Relaxed structures: C2/c GdNbO4(010) on P-3m1 CaMg2As2(0001)

3 cells of GdNbO4(010) on 5 of CaMg2As2(0001), with [102] along [1-100]; the film is strained by +3.0% and −2.7% in the plane and +0.4% along its normal. The learned potential PET-MAD placed the film on the substrate, for up to three pairs of terminations. DFT then relaxed up to 6 Å on each side of the interface, with the rest of the substrate held and the rest of the film rigid, and the same atoms of each slab alone.

The interface (30 As, 15 Ca, 24 Gd, 30 Mg, 24 Nb and 96 O atoms), relaxed in r2SCAN+rVV10:
219
Lattice="0 7.5092 0 -10.8386 -3.7546 0 0 0 56" pbc="T T F"
Mg -8.674 -2.499 6.938
Mg -6.506 1.256 6.938
Mg -2.171 1.256 6.938
Mg -4.338 5.011 6.938
Mg -0.003 5.011 6.938
As -6.505 -1.248 7.557
As -8.673 2.506 7.557
As -4.337 2.506 7.557
As -0.002 2.506 7.557
As -2.17 6.261 7.557
Ca -10.835 -3.75 9.391
Ca -8.667 0.004 9.391
Ca -4.332 0.004 9.391
Ca -6.5 3.759 9.391
Ca -2.164 3.759 9.391
As -8.671 -2.504 11.139
As -6.503 1.251 11.139
As -2.167 1.251 11.139
As -4.335 5.006 11.139
As 0 5.006 11.139
Mg -6.503 -1.252 11.957
Mg -8.671 2.503 11.957
Mg -4.335 2.503 11.957
Mg 0 2.503 11.957
Mg -2.168 6.258 11.957
Mg -8.671 -2.503 13.859
Mg -6.503 1.251 13.859
Mg -2.168 1.252 13.859
Mg -4.335 5.006 13.859
Mg 0 5.006 13.859
As -6.503 -1.252 14.678
As -8.671 2.503 14.678
As -4.335 2.503 14.678
As 0 2.503 14.678
As -2.168 6.258 14.678
Ca -8.671 0 16.458
Ca -4.335 0 16.458
Ca 0 0 16.458
Ca -6.503 3.755 16.458
Ca -2.168 3.755 16.458
As -8.671 -2.503 18.238
As -6.503 1.251 18.238
As -2.168 1.252 18.238
As -4.335 5.006 18.238
As 0 5.006 18.238
Mg -6.503 -1.252 19.057
Mg -8.671 2.503 19.057
Mg -4.335 2.503 19.057
Mg 0 2.503 19.057
Mg -2.168 6.258 19.057
Mg -8.671 -2.503 20.959
Mg -6.503 1.251 20.959
Mg -2.168 1.252 20.959
Mg -4.335 5.006 20.959
Mg 0 5.006 20.959
As -6.511 -1.253 21.738
As -4.323 2.499 21.746
As -8.699 2.505 21.786
As -0.003 2.49 21.821
As -2.14 6.26 21.799
Ca -4.312 0.014 23.463
Ca -6.528 3.772 23.451
Ca -8.706 -0.046 23.561
Ca -2.139 3.702 23.581
Ca -10.825 -3.73 23.67
As -6.602 1.155 25.063
As -4.26 4.896 25.086
As -8.485 -2.436 25.499
As -2.35 1.311 25.62
As -10.831 1.377 25.641
Mg -6.146 -1.213 25.941
Mg -4.715 2.519 25.951
Mg -8.55 2.53 26.053
Mg -2.294 6.247 26.053
Mg -10.82 -1.161 26.324
O -5.348 -1.179 27.961
O -5.541 2.466 27.97
O -9.541 -1.167 28.095
O -8.565 2.482 28.079
O -1.345 2.858 28.133
O -2.312 6.114 28.068
Gd -0.045 6.037 28.827
Gd -7.431 -1.416 28.894
Gd -3.438 2.37 28.89
Nb -7.024 2.375 29.079
Nb -3.86 6.141 29.059
Nb -0.038 2.439 29.332
O -0.27 0.585 29.811
O -3.861 4.399 29.834
O -3.556 0.341 29.932
O -7.323 0.642 29.886
O -7.099 4.093 29.944
O -10.702 0.436 30.152
O -8.967 -1.608 30.684
O -5.577 -1.211 30.664
O -5.292 2.177 30.65
O -9.231 2.579 30.707
O -1.919 2.579 30.735
O -1.68 5.902 30.699
Nb -5.386 0.478 31.522
Nb -8.998 4.194 31.588
Nb -1.725 4.277 31.626
Gd -1.8 0.443 31.695
Gd -8.991 0.506 31.737
Gd -5.386 4.232 31.703
O -10.511 -3.002 32.625
O -3.92 0.189 32.63
O -6.856 0.761 32.627
O -3.272 4.523 32.636
O -7.507 3.937 32.66
O -0.274 3.983 32.746
O -5.677 -1.731 33.498
O -8.702 -1.088 33.498
O -9.29 2.023 33.498
O -2.064 2.023 33.498
O -5.089 2.666 33.498
O -1.476 6.421 33.498
Gd -10.802 -1.41 34.43
Gd -7.189 2.344 34.43
Gd -3.577 6.099 34.43
Nb -7.19 -1.411 34.547
Nb -10.803 2.344 34.547
Nb -3.577 2.344 34.547
O -10.582 -3.525 35.454
O -6.97 0.23 35.454
O -3.799 0.703 35.455
O -3.357 3.985 35.454
O -7.411 4.457 35.455
O -0.186 4.457 35.455
O -5.162 -1.648 36.205
O -9.218 -1.174 36.202
O -8.774 2.107 36.205
O -1.549 2.107 36.205
O -5.605 2.581 36.202
O -1.992 6.335 36.202
Nb -8.997 0.466 37.114
Nb -1.772 0.466 37.114
Nb -5.385 4.221 37.114
Gd -5.384 0.467 37.227
Gd -8.997 4.222 37.227
Gd -1.771 4.222 37.227
O -7.483 0.144 38.159
O -0.257 0.144 38.159
O -10.511 0.791 38.158
O -3.285 0.791 38.158
O -3.87 3.899 38.159
O -6.898 4.545 38.158
O -9.29 -1.731 39.027
O -5.089 -1.088 39.027
O -5.677 2.023 39.027
O -8.702 2.666 39.027
O -1.476 2.666 39.027
O -2.064 5.778 39.027
Gd -7.189 -1.41 39.959
Gd -10.802 2.344 39.959
Gd -3.577 2.344 39.959
Nb -10.803 -1.411 40.075
Nb -7.19 2.344 40.075
Nb -3.577 6.099 40.075
O -10.582 0.23 40.983
O -3.357 0.23 40.983
O -7.411 0.703 40.983
O -0.186 0.703 40.983
O -6.97 3.985 40.983
O -3.799 4.457 40.983
O -8.774 -1.648 41.734
O -5.605 -1.174 41.73
O -5.162 2.107 41.734
O -9.218 2.581 41.73
O -1.992 2.581 41.73
O -1.549 5.861 41.734
Nb -5.385 0.466 42.642
Nb -8.997 4.221 42.642
Nb -1.772 4.221 42.642
Gd -8.997 0.467 42.756
Gd -1.771 0.467 42.756
Gd -5.384 4.222 42.756
O -10.511 -2.964 43.687
O -3.87 0.144 43.687
O -6.898 0.791 43.687
O -7.483 3.899 43.687
O -0.257 3.899 43.687
O -3.285 4.545 43.687
O -5.687 -1.715 44.524
O -8.695 -1.104 44.525
O -9.3 2.04 44.524
O -2.074 2.04 44.524
O -5.082 2.651 44.525
O -1.47 6.406 44.525
Gd -10.804 -1.409 45.458
Gd -7.191 2.346 45.458
Gd -3.578 6.1 45.458
Nb -7.191 -1.41 45.576
Nb -10.804 2.345 45.576
Nb -3.578 2.345 45.576
O -10.621 -3.486 46.441
O -7.008 0.269 46.441
O -3.769 0.667 46.44
O -3.395 4.024 46.441
O -7.382 4.421 46.44
O -0.157 4.421 46.44
O -5.235 -1.565 47.246
O -9.159 -1.25 47.249
O -8.848 2.19 47.246
O -1.622 2.19 47.246
O -5.546 2.504 47.249
O -1.933 6.259 47.249
Nb -9.004 0.47 48.112
Gd -5.392 0.469 48.136
Nb -1.778 0.47 48.112
Gd -9.005 4.224 48.136
Nb -5.391 4.224 48.112
Gd -1.779 4.224 48.136
O -7.478 0.4 49.12
O -0.253 0.4 49.12
O -10.532 0.541 49.118
O -3.306 0.541 49.118
O -3.866 4.155 49.12
O -6.919 4.296 49.118

The strained slab of C2/c GdNbO4(010) alone (24 Gd, 24 Nb and 96 O atoms), relaxed in r2SCAN+rVV10:
144
Lattice="0 7.5092 0 -10.8386 -3.7546 0 0 0 34.56" pbc="T T F"
O -9.319 -1.507 6.704
O -5.09 -1.363 6.703
O -5.706 2.248 6.704
O -8.703 2.392 6.703
O -1.477 2.392 6.703
O -2.093 6.002 6.704
Gd -7.204 -1.437 7.649
Gd -10.817 2.318 7.649
Gd -3.591 2.318 7.649
Nb -10.818 -1.436 7.741
Nb -7.205 2.318 7.741
Nb -3.592 6.073 7.741
O -10.672 0.29 8.599
O -3.446 0.29 8.599
O -7.35 0.592 8.595
O -0.124 0.592 8.595
O -7.059 4.044 8.599
O -3.737 4.346 8.595
O -8.836 -1.639 9.389
O -5.57 -1.234 9.389
O -5.223 2.115 9.389
O -9.183 2.521 9.389
O -1.957 2.521 9.389
O -1.61 5.87 9.389
Nb -5.393 0.44 10.261
Nb -9.006 4.195 10.261
Nb -1.78 4.195 10.261
Gd -9.007 0.44 10.393
Gd -1.782 0.44 10.393
Gd -5.394 4.195 10.393
O -10.497 -3.028 11.331
O -3.904 0.154 11.333
O -6.885 0.727 11.331
O -7.516 3.908 11.333
O -0.291 3.908 11.333
O -3.272 4.481 11.331
O -5.687 -1.759 12.186
O -8.712 -1.116 12.185
O -9.3 1.996 12.186
O -2.074 1.996 12.186
O -5.099 2.639 12.185
O -1.486 6.393 12.185
Gd -10.812 -1.438 13.117
Gd -7.199 2.317 13.117
Gd -3.587 6.072 13.117
Nb -7.2 -1.438 13.234
Nb -10.812 2.317 13.234
Nb -3.587 2.317 13.234
O -10.592 -3.552 14.142
O -6.979 0.203 14.142
O -3.808 0.675 14.142
O -3.366 3.957 14.142
O -7.421 4.43 14.142
O -0.196 4.43 14.142
O -5.171 -1.675 14.893
O -9.227 -1.201 14.889
O -8.784 2.079 14.893
O -1.559 2.079 14.893
O -5.615 2.554 14.889
O -2.002 6.308 14.889
Nb -9.007 0.439 15.801
Nb -1.781 0.439 15.801
Nb -5.394 4.193 15.801
Gd -5.394 0.44 15.914
Gd -9.007 4.195 15.914
Gd -1.781 4.195 15.914
O -7.493 0.117 16.846
O -0.267 0.117 16.846
O -10.521 0.763 16.846
O -3.295 0.763 16.846
O -3.88 3.872 16.846
O -6.908 4.518 16.846
O -9.3 -1.759 17.714
O -5.099 -1.116 17.714
O -5.687 1.996 17.714
O -8.712 2.639 17.714
O -1.486 2.639 17.714
O -2.074 5.75 17.714
Gd -7.199 -1.438 18.646
Gd -10.812 2.317 18.646
Gd -3.587 2.317 18.646
Nb -10.812 -1.438 18.763
Nb -7.2 2.317 18.763
Nb -3.587 6.071 18.763
O -10.592 0.203 19.67
O -3.366 0.203 19.67
O -7.421 0.675 19.671
O -0.196 0.675 19.671
O -6.979 3.957 19.67
O -3.808 4.43 19.671
O -8.784 -1.675 20.421
O -5.615 -1.201 20.418
O -5.171 2.079 20.421
O -9.227 2.553 20.418
O -2.002 2.553 20.418
O -1.559 5.834 20.421
Nb -5.394 0.439 21.33
Nb -9.007 4.193 21.33
Nb -1.781 4.193 21.33
Gd -9.007 0.44 21.443
Gd -1.781 0.44 21.443
Gd -5.394 4.195 21.443
O -10.521 -2.991 22.374
O -3.88 0.117 22.375
O -6.908 0.763 22.374
O -7.493 3.872 22.375
O -0.267 3.872 22.375
O -3.295 4.518 22.374
O -5.697 -1.742 23.211
O -8.705 -1.131 23.213
O -9.309 2.012 23.211
O -2.084 2.013 23.211
O -5.092 2.624 23.213
O -1.479 6.378 23.213
Gd -10.813 -1.436 24.146
Gd -7.201 2.318 24.146
Gd -3.588 6.073 24.146
Nb -7.2 -1.437 24.263
Nb -10.813 2.318 24.263
Nb -3.588 2.318 24.263
O -10.631 -3.513 25.129
O -7.018 0.242 25.129
O -3.779 0.639 25.127
O -3.405 3.996 25.129
O -7.392 4.394 25.127
O -0.166 4.394 25.127
O -5.245 -1.592 25.934
O -9.169 -1.278 25.936
O -8.857 2.162 25.934
O -1.632 2.162 25.934
O -5.556 2.477 25.936
O -1.943 6.232 25.936
Nb -9.014 0.442 26.799
Gd -5.402 0.442 26.823
Nb -1.788 0.442 26.799
Gd -9.015 4.197 26.823
Nb -5.401 4.197 26.799
Gd -1.789 4.197 26.823
O -7.488 0.373 27.807
O -0.263 0.373 27.807
O -10.542 0.514 27.805
O -3.316 0.514 27.805
O -3.875 4.128 27.807
O -6.929 4.269 27.805
